Relaxed structures: Pnma YCuS2(100) on I4mm BaSrTi2O6(110) [perovskite (100)]

4 cells of YCuS2(100) on 3 of BaSrTi2O6(110), with [010] along [1-10]; the film is strained by +0.3% and −4.5% in the plane and +2.9% along its normal. The learned potential PET-MAD placed the film on the substrate, for up to three pairs of terminations. DFT then relaxed up to 6 Å on each side of the interface, with the rest of the substrate held and the rest of the film rigid, and the same atoms of each slab alone.

The interface (15 Ba, 24 Cu, 90 O, 48 S, 15 Sr, 30 Ti and 24 Y atoms), relaxed in r2SCAN+rVV10:
246
Lattice="5.5627 5.5914 0 -11.2119 5.5914 0 0 0 53.76" pbc="T T F"
Ba -2.823 2.816 7.421
Ba 2.768 2.816 7.421
O -5.643 2.867 7.431
O -0.051 2.867 7.431
O -8.493 5.625 7.431
O -2.901 5.625 7.431
O 2.69 5.625 7.431
Ba -2.852 8.408 7.421
O -5.671 8.458 7.431
Sr 0 0.008 7.706
Sr -5.62 5.6 7.706
Sr -0.028 5.6 7.706
O -1.445 1.434 9.34
Ti -5.605 2.805 9.328
Ti -0.013 2.805 9.328
Ti -8.418 5.598 9.328
Ti -2.827 5.598 9.328
Ti 2.765 5.598 9.328
O -7.065 7.025 9.34
O -1.474 7.025 9.34
Ti -5.634 8.396 9.328
O 1.347 1.451 9.356
O -7.066 4.235 9.353
O -4.256 4.23 9.372
O -1.475 4.235 9.353
O 1.335 4.23 9.372
O 4.117 4.235 9.353
O -4.274 7.042 9.356
O 1.318 7.042 9.356
O -4.285 9.822 9.372
Ba -0.02 0.024 11.385
O -5.67 2.838 11.359
Sr -2.814 2.807 11.381
O -0.078 2.839 11.359
Sr 2.778 2.807 11.381
Ba -5.64 5.615 11.385
Ba -0.049 5.615 11.385
O -8.46 5.651 11.358
O -2.868 5.651 11.358
O 2.723 5.651 11.358
O -5.698 8.43 11.359
Sr -2.843 8.399 11.381
O -1.458 1.45 13.309
O 1.331 1.457 13.315
Ti -5.605 2.794 13.315
Ti -0.013 2.795 13.315
O -4.268 4.246 13.32
O 1.324 4.246 13.32
O -7.071 4.253 13.315
O -1.479 4.253 13.315
O 4.112 4.253 13.315
Ti -8.415 5.59 13.315
Ti -2.823 5.59 13.315
Ti 2.768 5.59 13.315
O -7.078 7.042 13.309
O -4.289 7.048 13.315
O -1.487 7.042 13.309
O 1.302 7.049 13.315
Ti -5.633 8.386 13.315
O -4.297 9.837 13.32
Sr -0.007 0.007 15.286
Ba -2.834 2.819 15.286
Ba 2.758 2.819 15.286
O -5.655 2.852 15.286
O -0.064 2.852 15.286
O -8.472 5.64 15.286
Sr -5.627 5.598 15.286
O -2.881 5.64 15.286
Sr -0.036 5.598 15.286
O 2.711 5.64 15.286
O -5.684 8.443 15.286
Ba -2.863 8.411 15.286
O -1.458 1.45 17.263
O 1.331 1.457 17.258
Ti -5.605 2.794 17.258
Ti -0.013 2.795 17.258
O -4.268 4.246 17.253
O 1.324 4.246 17.253
O -7.071 4.253 17.258
O -1.479 4.253 17.258
O 4.112 4.253 17.258
Ti -8.415 5.59 17.258
Ti -2.823 5.59 17.258
Ti 2.768 5.59 17.258
O -7.078 7.042 17.263
O -4.289 7.048 17.258
O -1.487 7.042 17.263
O 1.302 7.049 17.258
Ti -5.633 8.386 17.258
O -4.297 9.837 17.253
Ba -0.024 0.024 19.23
O -5.662 2.845 19.23
Sr -2.817 2.803 19.23
O -0.071 2.845 19.23
Sr 2.774 2.803 19.23
O -8.465 5.647 19.23
Ba -5.644 5.615 19.23
O -2.874 5.647 19.23
Ba -0.053 5.615 19.23
O 2.718 5.647 19.23
O -5.691 8.436 19.23
Sr -2.846 8.394 19.23
O -1.481 7.045 21.149
O -1.442 1.443 21.205
O 1.337 1.467 21.188
Ti -0.029 2.787 21.226
O -4.26 4.246 21.241
O -1.493 4.236 21.154
O 4.103 4.249 21.185
O -7.068 4.277 21.224
O 1.325 4.255 21.222
Ti -8.427 5.613 21.168
Ti -2.798 5.558 21.188
Ti 2.763 5.591 21.224
O -7.094 7.043 21.237
O -4.312 7.046 21.224
O 1.324 7.068 21.154
Ti -5.639 8.412 21.171
Ti -0.018 8.353 21.183
O -4.297 9.825 21.19
Sr -5.599 5.568 23.03
Sr -0.034 5.582 23.114
Ba -2.832 8.38 23.078
Sr -0.055 0.06 23.155
O -0.113 2.886 23.17
Ba 2.723 2.859 23.194
O -2.672 5.591 23.189
O -8.63 5.675 23.184
O 2.691 5.699 23.173
O -0.024 8.256 23.191
O -5.751 8.568 23.181
Ba -2.829 2.809 23.261
O -7.041 4.364 24.596
O -4.364 7.063 24.592
O 4.239 4.276 25.042
O -4.356 4.389 24.972
Ti -8.386 5.484 25.037
Ti -5.603 8.289 25.04
O 1.375 1.399 25.051
Ti -5.734 2.866 25.123
O 1.093 4.502 25.086
Ti -3.04 5.609 25.113
O -1.528 1.552 25.242
Ti 2.954 5.483 25.245
Ti 0.135 2.657 25.252
O -1.299 6.955 25.281
O -6.97 7.048 25.563
O -4.127 9.776 25.575
O -1.806 4.364 25.784
O 1.248 7.456 25.787
Y -0.037 5.621 26.834
Y -2.559 2.587 27.243
S -6.721 3.984 27.21
S -3.945 6.771 27.209
S 0.182 2.898 27.486
S 2.684 5.429 27.479
Y -6.487 6.518 27.951
Y -3.691 9.3 27.956
S -1.897 4.745 29.144
S -8.92 6.152 29.142
S 0.873 7.532 29.148
S -6.133 8.957 29.139
Cu -6.282 3.541 29.386
Cu -3.505 6.328 29.386
Cu 0.73 2.185 29.549
Cu 3.445 4.923 29.537
S -1.306 1.363 30.249
Cu -3.831 3.875 30.316
S -5.49 5.529 30.335
Cu -1.039 6.663 30.32
S -2.702 8.316 30.341
Cu -8.045 8.078 30.363
Cu -5.339 10.94 30.4
S 1.551 4.086 30.511
Y -0.913 3.757 31.574
Y -7.903 5.149 31.61
Y 1.867 6.551 31.574
Y -5.122 7.943 31.61
S -3.363 3.412 32.524
S -0.581 6.208 32.524
S -7.578 7.605 32.524
S -4.797 10.401 32.524
S 0.137 2.715 33.829
S -6.859 4.113 33.829
S 2.919 5.511 33.829
S -4.078 6.908 33.829
Y -0.186 0.255 34.775
Y 2.595 3.05 34.775
Y -4.401 4.448 34.775
Y -1.62 7.244 34.775
Cu -0.419 3.278 35.965
Cu -7.415 4.675 35.965
Cu 2.363 6.073 35.965
Cu -4.634 7.471 35.965
S -2.033 4.887 36.139
S -9.03 6.285 36.139
S 0.748 7.683 36.139
S -6.249 9.081 36.139
S -1.27 1.337 37.105
S 1.511 4.133 37.105
S -5.485 5.531 37.105
S -2.704 8.327 37.105
Cu -2.883 2.952 37.278
Cu -0.101 5.748 37.278
Cu -7.098 7.146 37.278
Cu -4.317 9.941 37.278
Y 1.099 1.773 38.468
Y -5.897 3.171 38.468
Y 3.881 4.569 38.468
Y -3.116 5.966 38.468
S -3.441 3.505 39.417
S -0.659 6.301 39.417
S -7.656 7.699 39.417
S -4.875 10.495 39.417
S 0.057 2.805 40.718
S -6.939 4.202 40.718
S 2.839 5.6 40.718
S -4.158 6.998 40.718
Y -2.39 2.458 41.662
Y 0.391 5.254 41.662
Y -6.605 6.652 41.662
Y -3.824 9.448 41.662
Cu 0.576 2.29 42.876
Cu -6.421 3.688 42.876
Cu 3.357 5.086 42.876
Cu -3.64 6.484 42.876
S -2.017 4.87 42.979
S -9.014 6.268 42.979
S 0.764 7.666 42.979
S -6.232 9.064 42.979
S -1.333 1.407 44.001
S 1.448 4.203 44.001
S -5.549 5.601 44.001
S -2.767 8.397 44.001
Cu -3.919 3.999 44.203
Cu -1.138 6.795 44.203
Cu -8.134 8.193 44.203
Cu -5.353 10.989 44.203
Y -1.047 3.904 45.255
Y -8.043 5.302 45.255
Y 1.735 6.7 45.255
Y -5.262 8.098 45.255
S -3.369 3.431 46.33
S -0.587 6.227 46.33
S -7.584 7.625 46.33
S -4.802 10.421 46.33

The strained slab of Pnma YCuS2(100) alone (24 Cu, 48 S and 24 Y atoms), relaxed in r2SCAN+rVV10:
96
Lattice="5.5627 5.5914 0 -11.2119 5.5914 0 0 0 33.6" pbc="T T F"
S 0.101 2.758 7.11
S -6.896 4.155 7.11
S 2.882 5.554 7.11
S -4.114 6.951 7.11
Y -2.226 2.291 8.17
Y 0.555 5.088 8.169
Y -6.441 6.485 8.169
Y -3.66 9.281 8.169
Cu 0.651 2.218 9.252
Cu -6.347 3.613 9.251
Cu 3.43 5.01 9.251
Cu -3.565 6.409 9.251
S -1.949 4.797 9.402
S -8.945 6.195 9.402
S 0.833 7.593 9.402
S -6.164 8.99 9.402
S -1.258 1.328 10.456
Cu -3.845 3.904 10.533
S 1.523 4.124 10.456
S -5.473 5.522 10.456
Cu -1.064 6.7 10.533
Cu -8.061 8.098 10.533
S -2.692 8.318 10.456
Cu -5.279 10.893 10.533
Y -0.899 3.751 11.764
Y -7.895 5.149 11.764
Y 1.883 6.547 11.764
Y -5.114 7.945 11.764
S -3.346 3.404 12.701
S -0.565 6.2 12.701
S -7.561 7.598 12.701
S -4.78 10.394 12.701
S 0.154 2.707 14.006
S -6.843 4.105 14.006
S 2.935 5.503 14.006
S -4.062 6.901 14.006
Y -0.17 0.247 14.952
Y 2.612 3.043 14.952
Y -4.385 4.441 14.952
Y -1.603 7.236 14.952
Cu -0.402 3.27 16.142
Cu -7.399 4.668 16.142
Cu 2.379 6.066 16.142
Cu -4.618 7.464 16.142
S -2.017 4.88 16.316
S -9.014 6.277 16.316
S 0.764 7.675 16.316
S -6.232 9.073 16.316
S -1.254 1.33 17.282
S 1.528 4.126 17.282
S -5.469 5.523 17.282
S -2.688 8.319 17.282
Cu -2.866 2.945 17.454
Cu -0.085 5.74 17.454
Cu -7.082 7.138 17.454
Cu -4.3 9.934 17.454
Y 1.116 1.765 18.645
Y -5.881 3.163 18.645
Y 3.897 4.561 18.645
Y -3.099 5.959 18.645
S -3.424 3.498 19.594
S -0.643 6.294 19.594
S -7.639 7.691 19.594
S -4.858 10.487 19.594
S 0.074 2.797 20.895
S -6.923 4.195 20.895
S 2.855 5.593 20.895
S -4.141 6.991 20.895
Y -2.374 2.451 21.839
Y 0.408 5.247 21.839
Y -6.589 6.644 21.839
Y -3.807 9.44 21.839
Cu 0.592 2.283 23.053
Cu -6.404 3.68 23.053
Cu 3.373 5.078 23.053
Cu -3.623 6.476 23.053
S -2.001 4.863 23.156
S -8.997 6.261 23.156
S 0.781 7.658 23.156
S -6.216 9.056 23.156
S -1.317 1.4 24.178
S 1.464 4.196 24.178
S -5.532 5.593 24.178
S -2.751 8.389 24.178
Cu -3.902 3.992 24.38
Cu -1.121 6.788 24.38
Cu -8.118 8.185 24.38
Cu -5.336 10.981 24.38
Y -1.03 3.897 25.432
Y -8.027 5.294 25.432
Y 1.751 6.692 25.432
Y -5.245 8.09 25.432
S -3.352 3.424 26.507
S -0.571 6.22 26.507
S -7.567 7.617 26.507
S -4.786 10.413 26.507

The interface (15 Ba, 24 Cu, 90 O, 48 S, 15 Sr, 30 Ti and 24 Y atoms), relaxed in r2SCAN+rVV10:
246
Lattice="5.5627 5.5914 0 -11.2119 5.5914 0 0 0 53.76" pbc="T T F"
O -1.54 1.434 6.88
O 1.283 1.476 6.886
O -7.153 4.243 6.892
O -4.326 4.208 6.874
O -1.562 4.243 6.892
O 1.266 4.208 6.874
O 4.03 4.243 6.892
O -7.16 7.026 6.88
O -1.569 7.026 6.88
O -4.337 7.067 6.886
O 1.254 7.067 6.886
O -4.354 9.8 6.874
Ti -5.534 2.826 6.99
Ti 0.057 2.826 6.99
Ti -8.352 5.622 6.993
Ti -2.761 5.622 6.993
Ti 2.831 5.622 6.993
Ti -5.563 8.417 6.99
Sr -2.791 2.828 8.714
Sr 2.8 2.828 8.714
Sr -2.82 8.42 8.714
Ba -0.007 0.033 8.793
O -5.682 2.837 8.85
O -0.091 2.837 8.85
Ba -5.628 5.625 8.793
Ba -0.036 5.625 8.793
O -5.711 8.428 8.85
O -8.48 5.633 8.851
O -2.889 5.633 8.851
O 2.703 5.633 8.851
O -1.488 1.436 10.817
O 1.296 1.448 10.834
Ti -5.557 2.813 10.843
Ti 0.034 2.813 10.843
O -4.3 4.233 10.832
O 1.292 4.233 10.832
O -7.094 4.255 10.823
O -1.503 4.255 10.823
O 4.089 4.255 10.823
Ti -8.366 5.611 10.844
Ti -2.775 5.611 10.844
Ti 2.817 5.611 10.844
O -7.108 7.027 10.817
O -4.325 7.039 10.834
O -1.517 7.027 10.817
O 1.267 7.039 10.834
Ti -5.586 8.404 10.843
O -4.329 9.825 10.832
Sr -0.007 0.007 12.789
Ba -2.834 2.819 12.789
Ba 2.758 2.819 12.789
O -5.655 2.852 12.789
O -0.064 2.852 12.789
O -8.472 5.64 12.789
Sr -5.627 5.598 12.789
O -2.881 5.64 12.789
Sr -0.036 5.598 12.789
O 2.711 5.64 12.789
O -5.684 8.443 12.789
Ba -2.863 8.411 12.789
O -1.458 1.45 14.766
O 1.331 1.457 14.761
Ti -5.605 2.794 14.761
Ti -0.013 2.795 14.761
O -4.268 4.246 14.755
O 1.324 4.246 14.755
O -7.071 4.253 14.761
O -1.479 4.253 14.761
O 4.112 4.253 14.761
Ti -8.415 5.59 14.761
Ti -2.823 5.59 14.761
Ti 2.768 5.59 14.761
O -7.078 7.042 14.766
O -4.289 7.048 14.761
O -1.487 7.042 14.766
O 1.302 7.049 14.761
Ti -5.633 8.386 14.761
O -4.297 9.837 14.755
Ba -0.024 0.024 16.732
O -5.662 2.845 16.732
Sr -2.817 2.803 16.732
O -0.071 2.845 16.732
Sr 2.774 2.803 16.732
O -8.465 5.647 16.732
Ba -5.644 5.615 16.732
O -2.874 5.647 16.732
Ba -0.053 5.615 16.732
O 2.718 5.647 16.732
O -5.691 8.436 16.732
Sr -2.846 8.394 16.732
O -1.458 1.45 18.699
O 1.331 1.457 18.704
Ti -5.605 2.794 18.704
Ti -0.013 2.795 18.704
O -4.268 4.246 18.709
O 1.324 4.246 18.709
O -7.071 4.253 18.704
O -1.479 4.253 18.704
O 4.112 4.253 18.704
Ti -8.415 5.59 18.704
Ti -2.823 5.59 18.704
Ti 2.768 5.59 18.704
O -7.078 7.042 18.699
O -4.289 7.048 18.704
O -1.487 7.042 18.699
O 1.302 7.049 18.704
Ti -5.633 8.386 18.704
O -4.297 9.837 18.709
Sr -0.012 0.016 20.635
Ba -2.841 2.829 20.642
Ba 2.759 2.82 20.631
O -0.065 2.862 20.641
Sr -0.038 5.604 20.647
O 2.696 5.642 20.641
O -5.659 2.849 20.694
O -8.46 5.618 20.67
Sr -5.63 5.606 20.657
O -2.884 5.644 20.693
O -5.661 8.427 20.67
Ba -2.86 8.409 20.664
O -1.446 1.436 22.608
O 1.337 1.434 22.615
O 1.333 4.234 22.639
O 4.135 4.246 22.61
O -1.459 4.251 22.649
O -7.06 7.02 22.632
Ti -5.604 2.805 22.732
Ti -0.028 2.816 22.666
O -7.057 4.227 22.728
O -4.252 4.224 22.697
Ti -8.436 5.623 22.7
Ti -2.82 5.603 22.734
Ti 2.755 5.612 22.666
O -4.264 7.035 22.734
O -1.474 7.023 22.73
O 1.302 7.027 22.655
Ti -5.657 8.416 22.701
O -4.28 9.818 22.689
Sr 2.751 2.833 24.333
Sr -2.795 2.79 24.362
Sr -2.856 8.419 24.39
Ba -0.044 0.048 24.549
O -0.08 2.826 24.535
O 2.738 5.646 24.536
Ba -5.664 5.64 24.574
Ba -0.005 5.573 24.635
O -8.495 5.734 24.602
O -5.789 8.467 24.602
O -5.582 2.792 24.69
O -2.82 5.549 24.688
S 1.686 3.866 27.402
S -1.145 1.12 27.479
S -2.631 8.156 27.457
S -5.452 5.404 27.617
Y -5.785 2.956 28.344
Y -3.005 5.746 28.348
Y 1.24 1.525 28.466
Y 4.027 4.323 28.463
Cu -1.649 1.62 29.643
S -3.281 3.24 29.626
Cu 1.136 4.413 29.562
S -0.492 6.03 29.614
Cu -3.077 8.6 29.642
S -7.491 7.431 29.704
S -4.701 10.219 29.686
Cu -5.863 5.811 29.796
S -6.719 3.852 30.746
S -3.91 6.677 30.748
S 0.269 2.505 30.752
Cu -1.369 4.124 30.784
S 3.039 5.288 30.75
Cu -8.344 5.489 30.819
Cu 1.409 6.916 30.785
Cu -5.554 8.295 30.819
Y -4.292 4.247 32.045
Y -1.51 7.042 32.048
Y -0.083 0.061 32.054
Y 2.698 2.857 32.056
S -1.843 4.593 32.978
S -8.84 5.991 32.978
S 0.938 7.388 32.978
S -6.059 8.786 32.978
S -1.125 1.1 34.283
S 1.657 3.895 34.283
S -5.34 5.293 34.283
S -2.559 8.089 34.283
Y -0.802 3.559 35.229
Y -7.798 4.957 35.229
Y 1.979 6.355 35.229
Y -5.017 7.753 35.229
Cu -0.559 0.546 36.419
Cu 2.222 3.342 36.419
Cu -4.774 4.74 36.419
Cu -1.993 7.536 36.419
S -3.156 3.134 36.593
S -0.375 5.93 36.593
S -7.372 7.327 36.593
S -4.59 10.123 36.593
S 0.287 2.481 37.559
S -6.71 3.879 37.559
S 3.068 5.277 37.559
S -3.929 6.674 37.559
Cu -2.306 5.07 37.731
Cu -9.302 6.468 37.731
Cu 0.476 7.866 37.731
Cu -6.521 9.264 37.731
Y -2.072 2.057 38.922
Y 0.71 4.853 38.922
Y -6.287 6.251 38.922
Y -3.506 9.046 38.922
S -1.75 4.515 39.871
S -8.746 5.913 39.871
S 1.032 7.311 39.871
S -5.965 8.709 39.871
S -1.034 1.02 41.172
S 1.747 3.816 41.172
S -5.25 5.214 41.172
S -2.468 8.01 41.172
Y -2.802 5.56 42.116
Y -9.799 6.958 42.116
Y -0.021 8.356 42.116
Y -7.017 9.754 42.116
Cu -1.552 1.536 43.33
Cu 1.23 4.332 43.33
Cu -5.767 5.729 43.33
Cu -2.986 8.525 43.33
S -3.173 3.15 43.433
S -0.392 5.946 43.433
S -7.389 7.344 43.433
S -4.607 10.139 43.433
S 0.357 2.418 44.455
S -6.64 3.816 44.455
S 3.138 5.214 44.455
S -3.858 6.612 44.455
Cu -1.253 4.04 44.657
Cu -8.25 5.437 44.657
Cu 1.528 6.835 44.657
Cu -5.468 8.233 44.657
Y -4.144 4.115 45.709
Y -1.363 6.911 45.709
Y -8.36 8.309 45.709
Y -5.579 11.105 45.709
S -1.824 4.587 46.784
S -8.821 5.985 46.784
S 0.957 7.383 46.784
S -6.039 8.78 46.784
